Relaxed structures from a DFT study of interstitial H near the interface of pseudomorphic Al0.25Ga0.75N on GaN(0001)

They can include metastable forms and reference structures, such as a clean host or a free molecule. Learned potentials proposed many of the starting structures, and made any amorphous part.

A periodic cell (Al20Ga140HN160, charge +1), relaxed in r2SCAN:
321
Lattice="12.7344 0 0 0 11.0283 0 0 0 25.7721" pbc="T T T"
N 3.177 1.84 0.674
N 6.361 1.842 0.712
N 9.541 1.839 0.661
N 12.728 1.841 0.71
N 1.586 4.595 0.713
N 4.772 4.597 0.719
N 7.956 4.598 0.721
N 11.14 4.596 0.711
N 3.179 7.355 0.713
N 6.364 7.354 0.669
N 9.547 7.359 0.711
N 12.73 7.354 0.665
N 1.589 10.11 0.711
N 4.768 10.106 0.725
N 7.954 10.114 0.709
N 11.136 10.112 0.708
Ga 1.588 0.922 1.346
Ga 4.763 0.923 1.349
Ga 7.958 0.925 1.348
Ga 11.131 0.924 1.341
Ga 3.177 3.673 1.35
Ga 9.55 3.672 1.347
Ga 1.581 6.437 1.344
Ga 4.776 6.44 1.349
Ga 7.952 6.442 1.349
Ga 11.144 6.439 1.343
Ga 12.729 9.185 1.342
Ga 6.363 3.68 1.36
Ga 12.73 3.678 1.355
Ga 3.174 9.188 1.361
Ga 6.364 9.184 1.35
Ga 9.547 9.194 1.354
N 1.589 0.921 3.296
N 4.77 0.921 3.297
N 7.956 0.922 3.295
N 11.136 0.922 3.292
N 3.18 3.675 3.298
N 6.364 3.677 3.304
N 9.548 3.674 3.295
N 12.731 3.677 3.301
N 1.586 6.435 3.295
N 4.774 6.436 3.297
N 7.954 6.436 3.297
N 11.141 6.436 3.294
N 3.179 9.191 3.305
N 6.365 9.189 3.298
N 9.546 9.193 3.3
N 12.73 9.19 3.293
Ga 3.179 1.839 3.942
Ga 6.363 1.839 3.94
Ga 9.548 1.839 3.941
Ga 12.73 1.838 3.936
Ga 1.588 4.597 3.937
Ga 4.771 4.597 3.939
Ga 7.957 4.597 3.938
Ga 11.139 4.597 3.936
Ga 3.179 7.352 3.939
Ga 6.364 7.353 3.943
Ga 9.549 7.354 3.937
Ga 12.731 7.354 3.939
Ga 1.586 10.111 3.938
Ga 4.772 10.11 3.938
Ga 7.955 10.111 3.939
Ga 11.14 10.111 3.935
N 3.181 1.838 5.891
N 6.365 1.838 5.89
N 9.549 1.838 5.891
N 12.732 1.838 5.888
N 1.59 4.596 5.889
N 4.773 4.596 5.89
N 7.957 4.596 5.889
N 11.14 4.596 5.888
N 3.181 7.352 5.89
N 6.365 7.353 5.892
N 9.549 7.353 5.888
N 12.732 7.353 5.889
N 1.589 10.11 5.889
N 4.774 10.11 5.889
N 7.957 10.11 5.889
N 11.141 10.11 5.887
Ga 1.589 0.919 6.527
Ga 4.773 0.919 6.528
Ga 7.957 0.919 6.529
Ga 11.141 0.919 6.527
Ga 3.181 3.677 6.528
Ga 6.365 3.677 6.528
Ga 9.549 3.677 6.527
Ga 12.732 3.676 6.527
Ga 1.589 6.433 6.527
Ga 4.773 6.433 6.528
Ga 7.958 6.434 6.527
Ga 11.14 6.434 6.527
Ga 3.181 9.191 6.528
Ga 6.365 9.191 6.528
Ga 9.549 9.191 6.527
Ga 12.732 9.191 6.527
N 1.591 0.919 8.48
N 4.775 0.919 8.481
N 7.958 0.919 8.481
N 11.142 0.919 8.48
N -0.001 3.676 8.482
N 3.183 3.676 8.481
N 6.366 3.676 8.483
N 9.55 3.676 8.48
N 1.591 6.433 8.48
N 4.774 6.433 8.481
N 7.959 6.433 8.48
N 11.142 6.433 8.479
N -0.001 9.19 8.48
N 3.183 9.19 8.483
N 6.366 9.191 8.481
N 9.55 9.19 8.482
Ga -0.001 1.837 9.116
Ga 3.183 1.838 9.115
Ga 6.366 1.837 9.117
Ga 9.55 1.838 9.114
Ga 1.592 4.596 9.117
Ga 4.774 4.595 9.117
Ga 7.96 4.595 9.117
Ga 11.141 4.596 9.116
Ga -0.001 7.352 9.114
Ga 3.183 7.351 9.117
Ga 6.367 7.352 9.114
Ga 9.55 7.351 9.116
Ga 1.59 10.11 9.116
Ga 4.775 10.11 9.117
Ga 7.957 10.11 9.117
Ga 11.143 10.11 9.116
N 0.001 1.835 11.073
N 3.184 1.837 11.069
N 6.368 1.834 11.075
N 9.552 1.837 11.068
N 1.595 4.596 11.073
N 4.774 4.595 11.074
N 7.962 4.595 11.073
N 11.142 4.596 11.072
N 3.184 7.348 11.073
N 9.552 7.348 11.072
N 0.001 7.351 11.068
N 6.368 7.351 11.067
N 1.59 10.11 11.073
N 4.778 10.11 11.074
N 7.957 10.11 11.074
N 11.146 10.109 11.072
Ga 1.594 0.919 11.708
Ga 4.774 0.919 11.708
Ga 7.962 0.919 11.708
Ga 11.143 0.918 11.707
Ga 0.001 3.675 11.697
Ga 3.184 3.673 11.707
Ga 6.368 3.675 11.697
Ga 9.552 3.674 11.706
Ga 1.591 6.433 11.708
Ga 4.777 6.433 11.707
Ga 7.958 6.434 11.706
Ga 11.145 6.433 11.707
Ga 0.001 9.187 11.708
Ga 3.183 9.189 11.696
Ga 6.367 9.187 11.706
Ga 9.553 9.189 11.695
N 0.002 3.674 13.647
N 6.369 3.675 13.649
N 3.184 9.188 13.646
N 9.554 9.188 13.645
N 1.625 0.935 13.67
N 4.746 0.935 13.673
N 7.993 0.935 13.673
N 11.115 0.935 13.669
N 3.185 3.639 13.67
N 9.554 3.64 13.668
N 1.562 6.449 13.671
N 4.807 6.45 13.67
N 11.176 6.449 13.67
N 7.93 6.45 13.669
N 0.002 9.152 13.67
N 6.368 9.152 13.669
Ga 0.003 1.837 14.28
Al 3.184 1.837 14.267
Ga 6.369 1.837 14.278
Al 9.557 1.838 14.263
Ga 1.593 4.594 14.281
Ga 4.775 4.595 14.278
Ga 7.963 4.595 14.276
Ga 11.146 4.594 14.28
Al 6.369 7.349 14.267
Ga 9.554 7.35 14.279
Al 0.002 7.35 14.269
Ga 3.184 7.35 14.28
Ga 1.593 10.107 14.28
Ga 4.776 10.104 14.277
Ga 7.962 10.103 14.274
Ga 11.145 10.107 14.28
N 3.184 1.837 16.166
N 9.561 1.839 16.161
N 0.004 1.872 16.242
N 6.372 1.871 16.248
N 1.565 4.574 16.243
N 4.807 4.577 16.24
N 7.935 4.578 16.237
N 11.178 4.576 16.241
N 6.37 7.349 16.165
N 0.003 7.35 16.166
N 3.185 7.385 16.242
N 9.555 7.385 16.24
N 1.625 10.089 16.242
N 4.745 10.085 16.239
N 7.993 10.083 16.236
N 11.115 10.09 16.241
Ga 1.598 0.919 16.838
Ga 4.764 0.914 16.821
Ga 7.983 0.912 16.807
Ga 11.144 0.92 16.837
Al 0.004 3.675 16.836
Ga 3.186 3.668 16.84
Al 6.372 3.685 16.819
Ga 9.556 3.671 16.835
Ga 1.587 6.433 16.84
Ga 4.782 6.436 16.837
Ga 7.957 6.437 16.837
Ga 11.152 6.434 16.839
Ga 0.002 9.18 16.839
Al 3.182 9.186 16.835
Ga 6.368 9.178 16.833
Al 9.557 9.185 16.832
N 0.004 3.674 18.732
N 6.377 3.68 18.721
N 3.184 9.187 18.732
N 9.555 9.187 18.729
N 1.628 0.934 18.802
N 4.751 0.932 18.795
N 8.02 0.921 18.782
N 11.115 0.937 18.801
N 3.191 3.632 18.807
N 9.554 3.638 18.799
N 1.56 6.448 18.802
N 4.811 6.45 18.801
N 7.929 6.452 18.8
N 11.178 6.45 18.8
N 0.001 9.15 18.801
N 6.368 9.149 18.799
Ga 6.409 1.825 19.252
Ga 0.004 1.845 19.398
Al 3.182 1.83 19.395
Al 9.563 1.842 19.388
Ga 1.589 4.589 19.403
Ga 4.784 4.597 19.395
Ga 7.964 4.597 19.398
Ga 11.155 4.593 19.4
Al 0.002 7.35 19.402
Al 6.37 7.348 19.4
Ga 3.182 7.353 19.4
Ga 9.557 7.355 19.398
Ga 1.596 10.101 19.402
Ga 4.769 10.096 19.393
Ga 7.968 10.09 19.385
Ga 11.141 10.105 19.399
H 5.37 2.385 20.994
N 3.197 1.828 21.299
N 9.525 1.849 21.286
N 6.254 1.957 21.315
N 6.368 7.349 21.293
N -0.001 7.352 21.293
N 12.727 1.879 21.36
N 1.563 4.569 21.364
N 4.819 4.572 21.367
N 7.947 4.599 21.363
N 11.178 4.578 21.362
N 3.177 7.378 21.361
N 9.553 7.401 21.359
N 1.621 10.089 21.364
N 4.732 10.055 21.361
N 7.973 10.098 21.354
N 11.103 10.097 21.36
Ga 1.58 0.92 21.971
Ga 8.035 0.877 21.99
Ga 11.139 0.923 21.968
Al 0 3.678 21.972
Ga 3.178 3.672 21.984
Ga 9.561 3.685 21.977
Al 6.408 3.786 22.028
Ga 1.578 6.43 21.971
Ga 4.775 6.444 21.972
Ga 11.15 6.441 21.97
Ga 7.964 6.459 21.974
Al 3.162 9.165 21.973
Ga 6.36 9.165 21.978
Al 9.554 9.19 21.968
Ga 12.728 9.181 21.97
Ga 4.669 0.805 22.052
N 1.62 0.941 23.924
N 11.095 0.944 23.92
N 7.971 0.952 23.905
N 3.183 3.635 23.932
N 9.548 3.642 23.926
N 6.371 3.69 23.886
N 12.731 3.678 23.862
N 1.552 6.453 23.925
N 4.806 6.455 23.926
N 7.923 6.459 23.927
N 11.172 6.458 23.924
N 3.177 9.189 23.864
N 6.36 9.15 23.928
N 9.54 9.2 23.858
N 12.727 9.153 23.924
N 4.729 0.928 23.956
Al 9.547 1.849 24.544
Ga 12.726 1.846 24.535
Ga 6.353 1.854 24.546
Ga 1.581 4.595 24.539
Ga 4.768 4.602 24.55
Ga 11.148 4.599 24.537
Ga 3.175 7.354 24.539
Al 6.364 7.35 24.548
Ga 9.55 7.364 24.537
Al 12.73 7.355 24.542
Ga 1.587 10.107 24.536
Ga 7.953 10.103 24.54
Ga 11.133 10.111 24.534
Al 3.165 1.843 24.559
Ga 7.967 4.607 24.555
Ga 4.762 10.085 24.563

A periodic cell (Al20Ga140HN160, charge +1), relaxed in r2SCAN:
321
Lattice="12.7344 0 0 0 11.0283 0 0 0 25.7721" pbc="T T T"
N 3.174 1.842 0.661
N 6.358 1.844 0.715
N 9.541 1.844 0.664
N 12.722 1.845 0.705
N 1.583 4.6 0.707
N 4.77 4.598 0.709
N 7.95 4.599 0.715
N 11.14 4.602 0.72
N 3.176 7.359 0.706
N 6.36 7.355 0.664
N 9.544 7.359 0.71
N 12.727 7.36 0.662
N 1.585 10.114 0.705
N 4.766 10.113 0.707
N 7.952 10.109 0.72
N 11.131 10.117 0.706
Ga 1.589 0.927 1.339
Ga 4.758 0.925 1.342
Ga 7.954 0.926 1.345
Ga 11.128 0.928 1.345
Ga 3.176 3.675 1.339
Ga 9.544 3.676 1.346
Ga 1.58 6.442 1.339
Ga 4.772 6.44 1.34
Ga 7.946 6.443 1.345
Ga 11.142 6.446 1.346
Ga 3.175 9.194 1.35
Ga 6.354 9.185 1.345
Ga 12.727 9.191 1.339
Ga 6.357 3.682 1.357
Ga 12.731 3.682 1.357
Ga 9.544 9.193 1.357
N 1.585 0.925 3.289
N 4.765 0.924 3.292
N 7.954 0.924 3.293
N 11.133 0.925 3.292
N 3.176 3.678 3.29
N 6.36 3.68 3.301
N 9.544 3.678 3.293
N 12.728 3.68 3.3
N 1.582 6.439 3.29
N 4.77 6.438 3.29
N 7.95 6.439 3.294
N 11.138 6.44 3.294
N 3.175 9.195 3.296
N 6.359 9.192 3.293
N 9.544 9.195 3.301
N 12.726 9.194 3.289
Ga 3.176 1.843 3.936
Ga 6.359 1.841 3.935
Ga 9.543 1.842 3.939
Ga 12.728 1.841 3.935
Ga 1.587 4.601 3.933
Ga 4.767 4.6 3.933
Ga 7.953 4.6 3.935
Ga 11.136 4.6 3.934
Ga 3.176 7.356 3.932
Ga 6.359 7.356 3.938
Ga 9.544 7.356 3.936
Ga 12.729 7.358 3.937
Ga 1.584 10.114 3.932
Ga 4.768 10.114 3.934
Ga 7.95 10.113 3.934
Ga 11.137 10.114 3.935
N 3.177 1.842 5.886
N 6.361 1.841 5.885
N 9.545 1.842 5.888
N 12.728 1.841 5.885
N 1.586 4.599 5.884
N 4.769 4.599 5.885
N 7.953 4.599 5.886
N 11.136 4.599 5.885
N 3.178 7.356 5.883
N 6.361 7.356 5.887
N 9.545 7.356 5.886
N 12.729 7.357 5.886
N 1.585 10.114 5.883
N 4.769 10.113 5.885
N 7.953 10.113 5.885
N 11.137 10.114 5.885
Ga 1.585 0.923 6.523
Ga 4.769 0.923 6.523
Ga 7.952 0.923 6.524
Ga 11.137 0.923 6.525
Ga 3.177 3.68 6.523
Ga 6.361 3.68 6.524
Ga 9.545 3.681 6.525
Ga 12.729 3.68 6.523
Ga 1.586 6.437 6.523
Ga 4.768 6.437 6.523
Ga 7.953 6.437 6.524
Ga 11.137 6.437 6.524
Ga 3.177 9.194 6.523
Ga 6.361 9.194 6.524
Ga 9.545 9.194 6.524
Ga 12.729 9.195 6.524
N 1.586 0.922 8.476
N 4.77 0.922 8.476
N 7.954 0.922 8.477
N 11.137 0.922 8.477
N 3.178 3.68 8.476
N 6.362 3.679 8.479
N 9.546 3.68 8.477
N 12.729 3.679 8.478
N 1.587 6.436 8.475
N 4.77 6.436 8.476
N 7.954 6.436 8.477
N 11.137 6.436 8.476
N 3.178 9.193 8.477
N 6.362 9.194 8.476
N 9.546 9.194 8.479
N 12.729 9.194 8.476
Ga 3.179 1.841 9.11
Ga 6.362 1.84 9.113
Ga 9.546 1.841 9.111
Ga 12.73 1.84 9.113
Ga 1.588 4.599 9.112
Ga 4.769 4.599 9.112
Ga 7.955 4.599 9.113
Ga 11.137 4.599 9.113
Ga 3.179 7.354 9.112
Ga 6.362 7.355 9.11
Ga 9.546 7.354 9.112
Ga 12.73 7.355 9.11
Ga 1.586 10.113 9.112
Ga 4.771 10.113 9.112
Ga 7.953 10.113 9.113
Ga 11.139 10.113 9.113
N 3.18 1.841 11.063
N 6.363 1.838 11.069
N 9.547 1.841 11.065
N 12.731 1.838 11.069
N 1.591 4.599 11.068
N 4.769 4.599 11.068
N 7.957 4.599 11.069
N 11.136 4.599 11.069
N 3.18 7.352 11.068
N 6.363 7.355 11.063
N 9.547 7.352 11.068
N 12.731 7.355 11.063
N 1.586 10.113 11.068
N 4.773 10.113 11.068
N 7.952 10.113 11.069
N 11.141 10.113 11.069
Ga 1.59 0.922 11.703
Ga 4.769 0.922 11.703
Ga 7.956 0.923 11.704
Ga 11.137 0.923 11.704
Ga 3.18 3.677 11.704
Ga 6.363 3.679 11.692
Ga 9.547 3.677 11.704
Ga 12.731 3.679 11.691
Ga 1.587 6.437 11.703
Ga 4.773 6.437 11.704
Ga 7.953 6.437 11.703
Ga 11.14 6.437 11.702
Ga 3.18 9.193 11.693
Ga 6.362 9.191 11.703
Ga 9.546 9.192 11.691
Ga 12.731 9.191 11.702
N 6.363 3.678 13.642
N 12.733 3.679 13.641
N 3.18 9.192 13.642
N 9.547 9.191 13.641
N 1.621 0.939 13.665
N 4.741 0.938 13.666
N 7.987 0.939 13.668
N 11.109 0.939 13.668
N 3.181 3.642 13.666
N 9.548 3.643 13.668
N 1.558 6.453 13.666
N 4.803 6.453 13.666
N 7.924 6.453 13.666
N 11.171 6.454 13.665
N 6.362 9.156 13.665
N 12.732 9.156 13.665
Ga 0.001 1.842 14.271
Al 3.181 1.841 14.264
Ga 6.362 1.841 14.274
Al 9.548 1.84 14.264
Ga 1.59 4.598 14.276
Ga 4.772 4.597 14.277
Ga 7.954 4.598 14.274
Ga 11.142 4.599 14.272
Ga 3.181 7.354 14.277
Al 6.363 7.354 14.264
Ga 9.547 7.354 14.275
Al 12.733 7.354 14.264
Ga 1.59 10.111 14.275
Ga 4.771 10.111 14.276
Ga 7.955 10.108 14.272
Ga 11.14 10.108 14.271
N 3.182 1.841 16.162
N 9.55 1.839 16.167
N 0.003 1.878 16.233
N 6.362 1.876 16.236
N 1.561 4.58 16.237
N 4.805 4.578 16.239
N 7.924 4.58 16.236
N 11.175 4.582 16.234
N -0.001 7.354 16.161
N 3.182 7.39 16.237
N 6.364 7.353 16.162
N 9.548 7.388 16.236
N 1.621 10.094 16.237
N 4.741 10.093 16.238
N 7.986 10.088 16.234
N 11.11 10.088 16.233
Ga 1.599 0.924 16.832
Ga 4.765 0.923 16.833
Ga 7.954 0.917 16.817
Ga 11.147 0.917 16.809
Al 0.001 3.681 16.828
Ga 3.182 3.672 16.835
Al 6.365 3.678 16.832
Ga 9.55 3.681 16.817
Ga 1.585 6.438 16.835
Ga 4.777 6.437 16.835
Ga 7.949 6.44 16.832
Ga 11.148 6.441 16.832
Ga 0 9.183 16.831
Al 3.181 9.191 16.832
Ga 6.361 9.182 16.833
Al 9.547 9.189 16.827
N 0 3.68 18.726
N 6.37 3.674 18.733
N 3.179 9.192 18.728
N 9.546 9.191 18.726
N 1.625 0.941 18.796
N 4.74 0.938 18.798
N 7.992 0.933 18.785
N 11.129 0.928 18.782
N 3.183 3.64 18.797
N 9.556 3.64 18.785
N 1.556 6.455 18.797
N 4.805 6.451 18.797
N 7.924 6.453 18.798
N 11.174 6.456 18.796
N 6.362 9.151 18.797
N 12.732 9.154 18.796
Al 9.577 1.823 19.275
Al 3.182 1.842 19.395
Ga 6.36 1.839 19.389
Ga 0.007 1.851 19.382
Ga 1.589 4.597 19.396
Ga 4.78 4.593 19.399
Ga 7.955 4.599 19.388
Ga 11.152 4.599 19.387
Al 0 7.355 19.394
Ga 3.181 7.36 19.398
Al 6.361 7.35 19.395
Ga 9.549 7.358 19.396
Ga 1.595 10.109 19.395
Ga 4.764 10.105 19.398
Ga 7.957 10.1 19.387
Ga 11.136 10.098 19.382
H 8.56 2.413 20.985
N 9.428 1.907 21.226
N 3.172 1.845 21.287
N 6.358 7.342 21.287
N -0.001 7.37 21.286
N 6.375 1.868 21.364
N 12.704 1.89 21.351
N 1.559 4.582 21.358
N 4.811 4.572 21.36
N 7.94 4.568 21.364
N 11.197 4.604 21.355
N 3.179 7.394 21.359
N 9.548 7.391 21.359
N 1.614 10.101 21.357
N 4.734 10.093 21.359
N 7.975 10.058 21.355
N 11.083 10.112 21.351
Ga 7.868 0.809 22.041
Ga 1.596 0.928 21.965
Ga 4.748 0.924 21.966
Ga 11.197 0.89 21.994
Al 0.008 3.693 21.971
Ga 3.182 3.676 21.968
Al 6.361 3.679 21.979
Ga 9.604 3.807 22.041
Ga 1.584 6.445 21.966
Ga 4.771 6.433 21.967
Ga 7.942 6.447 21.967
Ga 11.159 6.468 21.97
Ga 0 9.191 21.965
Al 3.173 9.193 21.966
Ga 6.338 9.159 21.969
Al 9.538 9.181 21.971
N 1.611 0.948 23.917
N 4.73 0.944 23.92
N 7.981 0.932 23.946
N 11.084 0.954 23.907
N 3.177 3.641 23.921
N 6.363 3.678 23.866
N 9.552 3.65 23.947
N 12.728 3.685 23.859
N 1.548 6.461 23.92
N 4.802 6.456 23.921
N 7.917 6.456 23.921
N 11.172 6.461 23.923
N 3.172 9.197 23.857
N 6.356 9.151 23.923
N 9.539 9.193 23.86
N 12.72 9.162 23.917
Al 3.173 1.845 24.539
Al 9.535 1.847 24.55
Ga 6.345 1.85 24.547
Ga 12.73 1.858 24.536
Ga 1.586 4.603 24.532
Ga 4.769 4.598 24.534
Ga 7.938 4.605 24.548
Ga 3.176 7.363 24.53
Al 6.356 7.353 24.542
Ga 9.543 7.358 24.536
Al 12.73 7.362 24.541
Ga 1.587 10.114 24.531
Ga 4.759 10.11 24.533
Ga 11.124 10.105 24.537
Ga 11.158 4.61 24.556
Ga 7.951 10.089 24.556

A periodic cell (Al20Ga140HN160, charge +1), relaxed in r2SCAN:
321
Lattice="12.7344 0 0 0 11.0283 0 0 0 25.7721" pbc="T T T"
N 3.179 1.835 0.681
N 6.366 1.832 0.716
N 9.553 1.835 0.681
N 12.733 1.836 0.716
N 1.589 4.59 0.712
N 4.779 4.585 0.705
N 7.953 4.585 0.705
N 11.143 4.59 0.712
N 3.184 7.348 0.71
N 6.366 7.346 0.665
N 9.548 7.348 0.71
N 12.733 7.348 0.666
N 1.593 10.104 0.713
N 4.772 10.101 0.723
N 7.959 10.101 0.723
N 11.139 10.104 0.714
Ga 3.182 3.669 1.348
Ga 9.55 3.669 1.348
Ga 1.584 6.432 1.343
Ga 4.779 6.429 1.341
Ga 7.952 6.429 1.341
Ga 11.147 6.432 1.343
Ga 12.733 9.179 1.344
Ga 1.592 0.915 1.351
Ga 4.766 0.916 1.351
Ga 7.965 0.916 1.351
Ga 11.139 0.915 1.351
Ga 6.366 3.67 1.359
Ga 12.733 3.673 1.357
Ga 3.179 9.182 1.36
Ga 6.366 9.174 1.352
Ga 9.552 9.182 1.36
N 1.591 0.916 3.299
N 4.772 0.917 3.299
N 7.959 0.917 3.299
N 11.14 0.916 3.299
N 3.183 3.672 3.297
N 6.365 3.672 3.303
N 9.549 3.672 3.297
N 12.733 3.673 3.303
N 1.588 6.431 3.294
N 4.776 6.429 3.292
N 7.955 6.429 3.292
N 11.143 6.431 3.294
N 3.181 9.186 3.304
N 6.365 9.183 3.299
N 9.55 9.186 3.304
N 12.733 9.185 3.295
Ga 3.182 1.836 3.941
Ga 6.366 1.834 3.94
Ga 9.55 1.836 3.941
Ga 12.733 1.835 3.939
Ga 1.591 4.594 3.937
Ga 4.773 4.593 3.938
Ga 7.958 4.593 3.938
Ga 11.141 4.594 3.937
Ga 3.182 7.347 3.936
Ga 6.366 7.347 3.94
Ga 9.549 7.347 3.936
Ga 12.733 7.349 3.939
Ga 1.589 10.106 3.939
Ga 4.774 10.105 3.939
Ga 7.957 10.105 3.939
Ga 11.143 10.106 3.939
N 3.182 1.837 5.891
N 6.366 1.837 5.891
N 9.549 1.837 5.891
N 12.733 1.837 5.89
N 1.591 4.594 5.889
N 4.774 4.594 5.889
N 7.957 4.594 5.889
N 11.141 4.594 5.889
N 3.183 7.35 5.888
N 6.366 7.35 5.89
N 9.549 7.35 5.888
N 12.733 7.351 5.889
N 1.59 10.108 5.89
N 4.774 10.108 5.89
N 7.957 10.108 5.89
N 11.142 10.108 5.89
Ga 1.59 0.918 6.527
Ga 4.774 0.918 6.528
Ga 7.957 0.918 6.528
Ga 11.141 0.918 6.527
Ga 3.182 3.676 6.527
Ga 6.366 3.675 6.528
Ga 9.549 3.676 6.527
Ga 12.733 3.676 6.527
Ga 1.59 6.432 6.526
Ga 4.773 6.432 6.527
Ga 7.958 6.432 6.527
Ga 11.141 6.432 6.526
Ga 3.182 9.189 6.527
Ga 6.366 9.189 6.527
Ga 9.549 9.189 6.527
Ga 12.733 9.189 6.527
N 1.59 0.92 8.48
N 4.774 0.92 8.481
N 7.957 0.92 8.481
N 11.141 0.92 8.48
N 3.182 3.677 8.481
N 6.365 3.677 8.483
N 9.549 3.677 8.481
N 12.733 3.677 8.482
N 1.59 6.434 8.479
N 4.774 6.434 8.48
N 7.958 6.434 8.48
N 11.141 6.434 8.479
N 3.182 9.191 8.482
N 6.365 9.192 8.48
N 9.549 9.191 8.482
N 12.733 9.191 8.48
Ga 3.182 1.839 9.114
Ga 6.366 1.838 9.117
Ga 9.549 1.839 9.114
Ga 12.733 1.838 9.115
Ga 1.591 4.597 9.115
Ga 4.773 4.597 9.116
Ga 7.959 4.597 9.116
Ga 11.14 4.597 9.115
Ga 3.182 7.352 9.116
Ga 6.366 7.353 9.113
Ga 9.55 7.352 9.116
Ga 12.733 7.353 9.113
Ga 1.589 10.111 9.116
Ga 4.775 10.111 9.116
Ga 7.957 10.111 9.116
Ga 11.142 10.111 9.116
N 3.182 1.841 11.068
N 6.366 1.839 11.075
N 9.549 1.841 11.068
N 12.733 1.839 11.072
N 1.592 4.6 11.071
N 4.772 4.6 11.073
N 7.96 4.6 11.073
N 11.139 4.6 11.072
N 3.182 7.353 11.072
N 6.366 7.356 11.067
N 9.55 7.353 11.072
N 12.733 7.355 11.067
N 1.588 10.113 11.072
N 4.776 10.114 11.074
N 7.955 10.114 11.074
N 11.144 10.113 11.072
Ga 1.591 0.923 11.706
Ga 4.772 0.923 11.708
Ga 7.959 0.923 11.708
Ga 11.14 0.923 11.706
Ga 3.181 3.678 11.705
Ga 6.366 3.68 11.696
Ga 9.55 3.678 11.705
Ga 12.733 3.679 11.695
Ga 1.588 6.437 11.707
Ga 4.775 6.439 11.705
Ga 7.956 6.439 11.705
Ga 11.143 6.438 11.707
Ga 3.181 9.193 11.695
Ga 6.366 9.192 11.706
Ga 9.55 9.193 11.695
Ga 12.733 9.191 11.707
N 6.365 3.683 13.649
N 12.733 3.681 13.645
N 3.181 9.196 13.646
N 9.55 9.196 13.646
N 1.62 0.941 13.668
N 4.743 0.942 13.674
N 7.988 0.942 13.674
N 11.111 0.941 13.668
N 3.18 3.646 13.667
N 9.551 3.646 13.667
N 1.559 6.456 13.669
N 4.804 6.459 13.668
N 7.927 6.459 13.668
N 11.172 6.456 13.669
N 6.365 9.16 13.67
N 12.733 9.159 13.67
Al 3.179 1.845 14.264
Ga 6.366 1.845 14.278
Al 9.553 1.845 14.264
Ga 12.733 1.843 14.279
Ga 1.588 4.601 14.279
Ga 4.769 4.604 14.272
Ga 7.962 4.604 14.272
Ga 11.143 4.601 14.279
Ga 3.18 7.358 14.279
Al 6.366 7.358 14.268
Ga 9.551 7.358 14.279
Al 12.733 7.358 14.268
Ga 1.589 10.114 14.28
Ga 4.773 10.111 14.276
Ga 7.959 10.112 14.276
Ga 11.142 10.114 14.28
N 3.177 1.846 16.162
N 9.555 1.846 16.162
N 12.733 1.88 16.24
N 1.558 4.584 16.24
N 4.797 4.591 16.232
N 7.934 4.591 16.233
N 11.173 4.584 16.24
N 3.18 7.396 16.241
N 6.366 7.361 16.167
N 9.552 7.396 16.241
N 12.733 7.359 16.166
N 1.62 10.098 16.241
N 4.742 10.095 16.241
N 7.989 10.095 16.241
N 11.111 10.098 16.241
N 6.366 1.885 16.252
Ga 1.592 0.927 16.838
Ga 4.754 0.924 16.815
Ga 7.978 0.924 16.815
Ga 11.139 0.927 16.838
Ga 3.178 3.678 16.834
Al 6.365 3.708 16.8
Ga 9.553 3.678 16.834
Al 12.733 3.682 16.835
Ga 1.583 6.443 16.839
Ga 4.777 6.449 16.836
Ga 7.955 6.449 16.836
Ga 11.149 6.443 16.839
Al 3.178 9.196 16.835
Ga 6.365 9.19 16.839
Al 9.553 9.196 16.835
Ga 12.733 9.188 16.84
N 6.365 3.728 18.703
N 12.733 3.681 18.73
N 3.182 9.199 18.733
N 9.549 9.199 18.733
N 1.623 0.943 18.8
N 11.108 0.943 18.8
N 4.74 0.951 18.793
N 7.992 0.951 18.793
N 3.181 3.644 18.798
N 9.55 3.644 18.798
N 1.557 6.458 18.8
N 4.806 6.464 18.8
N 7.926 6.464 18.8
N 11.174 6.458 18.8
N 6.365 9.164 18.807
N 12.733 9.157 18.802
Ga 6.366 1.903 19.201
Al 3.174 1.848 19.398
Al 9.558 1.847 19.398
Ga 12.733 1.851 19.399
Ga 1.581 4.599 19.401
Ga 4.764 4.611 19.393
Ga 7.967 4.611 19.393
Ga 11.15 4.6 19.401
Ga 3.178 7.364 19.401
Al 6.366 7.36 19.402
Ga 9.553 7.364 19.401
Al 12.733 7.357 19.402
Ga 1.592 10.111 19.404
Ga 4.762 10.109 19.396
Ga 7.969 10.11 19.396
Ga 11.139 10.111 19.404
H 6.366 0.829 20.948
N 3.156 1.846 21.293
N 6.366 1.774 21.343
N 9.576 1.846 21.293
N 6.366 7.352 21.294
N 12.733 7.353 21.293
N 12.733 1.881 21.36
N 4.813 4.549 21.353
N 7.918 4.549 21.353
N 1.556 4.579 21.361
N 11.175 4.579 21.361
N 3.188 7.382 21.362
N 9.544 7.382 21.362
N 1.625 10.089 21.366
N 4.742 10.103 21.369
N 7.99 10.104 21.369
N 11.107 10.089 21.366
Ga 1.57 0.918 21.976
Ga 11.161 0.918 21.976
Ga 3.168 3.676 21.976
Al 6.366 3.678 21.957
Ga 9.563 3.676 21.976
Al 12.733 3.68 21.972
Ga 1.581 6.437 21.971
Ga 4.783 6.428 21.969
Ga 7.948 6.428 21.969
Ga 11.15 6.438 21.971
Al 3.176 9.176 21.972
Ga 6.366 9.175 21.986
Al 9.555 9.176 21.972
Ga 12.733 9.178 21.973
Ga 4.616 0.889 22.059
Ga 8.116 0.889 22.059
N 6.365 3.642 23.833
N 1.624 0.934 23.929
N 11.108 0.934 23.929
N 3.179 3.629 23.927
N 9.552 3.629 23.927
N 12.733 3.672 23.863
N 1.555 6.449 23.925
N 4.811 6.439 23.921
N 7.92 6.438 23.921
N 11.176 6.449 23.925
N 6.365 9.143 23.933
N 12.733 9.146 23.926
N 3.184 9.183 23.862
N 9.547 9.183 23.862
N 4.725 0.931 23.964
N 8.006 0.931 23.964
Ga 12.733 1.841 24.542
Ga 1.583 4.592 24.538
Ga 4.777 4.579 24.53
Ga 7.954 4.579 24.53
Ga 11.148 4.592 24.538
Ga 3.182 7.346 24.535
Al 6.366 7.339 24.544
Ga 9.55 7.346 24.535
Al 12.733 7.349 24.544
Ga 1.593 10.1 24.538
Ga 11.138 10.1 24.539
Al 3.163 1.841 24.57
Ga 6.366 1.83 24.55
Al 9.568 1.841 24.57
Ga 4.766 10.083 24.558
Ga 7.965 10.084 24.557
